Relaxed surfaces of CaSiO3 (Pm-3m)

Miller indices refer to the conventional cell with roughly a = 3.6 Å. A slab's termination, or an adsorbate's site, needn't be the most stable one. Unless it was free, the lattice is the bulk crystal's, which may come from another functional.

A (221) slab (18 Ca, 54 O and 18 Si atoms), relaxed in r2SCAN with the first 36 atoms held:
90
Lattice="7.9849 0 0 -3.194 9.5819 0 0 0 25.7329" pbc="T T F"
O 7.186 1.065 11.081
Si 2.395 3.46 11.081
O 6.388 3.46 11.081
O 5.589 5.856 11.081
Si 0.798 8.251 11.081
O 4.791 8.251 11.081
Ca 4.791 1.597 11.676
O 3.992 3.992 11.676
Ca 3.194 6.388 11.676
O 2.395 8.783 11.676
O 2.395 2.129 12.271
O 1.597 4.525 12.271
Si 5.589 4.525 12.271
O 0.798 6.92 12.271
O 0 9.316 12.271
Si 3.992 9.316 12.271
O 0.798 0.266 12.866
Ca 0 2.662 12.866
O -0.798 5.057 12.866
Ca -1.597 7.453 12.866
Si 2.395 0.798 13.462
O 6.388 0.798 13.462
O 5.589 3.194 13.462
Si 0.798 5.589 13.462
O 4.791 5.589 13.462
O 3.992 7.985 13.462
O 3.992 1.331 14.057
Ca 3.194 3.726 14.057
O 2.395 6.122 14.057
Ca 1.597 8.517 14.057
O 1.597 1.863 14.652
Si 5.589 1.863 14.652
O 0.798 4.259 14.652
O 0 6.654 14.652
Si 3.992 6.654 14.652
O -0.798 9.05 14.652
O 1.891 2.304 6.283
O -1.57 9.08 6.432
Si 2.084 0.929 7.032
Ca 7.388 0.012 7.343
O 3.714 0.73 7.47
Ca -0.04 7.708 7.474
O 1.653 5.941 7.7
O 2.486 8.36 7.768
Ca 1.379 3.682 7.928
O 1.141 0.99 8.416
Si 2.492 6.992 8.609
O -1.628 6.547 8.668
O -0.734 3.605 8.783
Si 4.405 1.11 8.892
O 6.014 1.459 8.914
Ca 4.858 4.444 9.214
O 3.993 6.704 9.252
O 3.697 2.407 9.596
O 2.42 4.567 9.858
O 1.497 7.16 9.932
O 0.74 9.555 9.937
Si -0.782 2.443 9.975
Si -2.371 7.146 10.015
Ca 0.091 5.358 10.298
O 0.863 2.758 10.498
Ca 1.604 0.517 10.56
O -0.866 7.808 10.583
O 7.148 2.393 15.066
Ca 6.249 4.771 15.185
O -2.297 7.101 15.245
Ca 0.066 0.027 15.266
O 4.835 2.964 15.739
Si -0.785 7.826 15.745
Si 0.536 2.831 15.836
O 3.944 5.488 15.848
O 3.303 7.809 15.824
O 5.648 0.562 15.915
Ca 1.676 5.583 16.467
O 0.853 8.122 16.506
O -0.139 4.078 16.846
Si 2.349 8.753 16.762
O 0.545 1.62 16.98
O -1.565 8.54 17.021
O 2.653 3.504 17.052
Si 4.256 3.276 17.246
Ca 2.627 0.958 17.271
Ca 5.031 6.878 17.624
O 5.295 4.448 17.8
O 4.478 1.95 18.142
Si -1.021 4.509 18.24
O -0.832 6.093 18.188
O 3.037 8.771 18.187
Ca 6.686 1.467 18.516
O -0.771 3.433 19.352
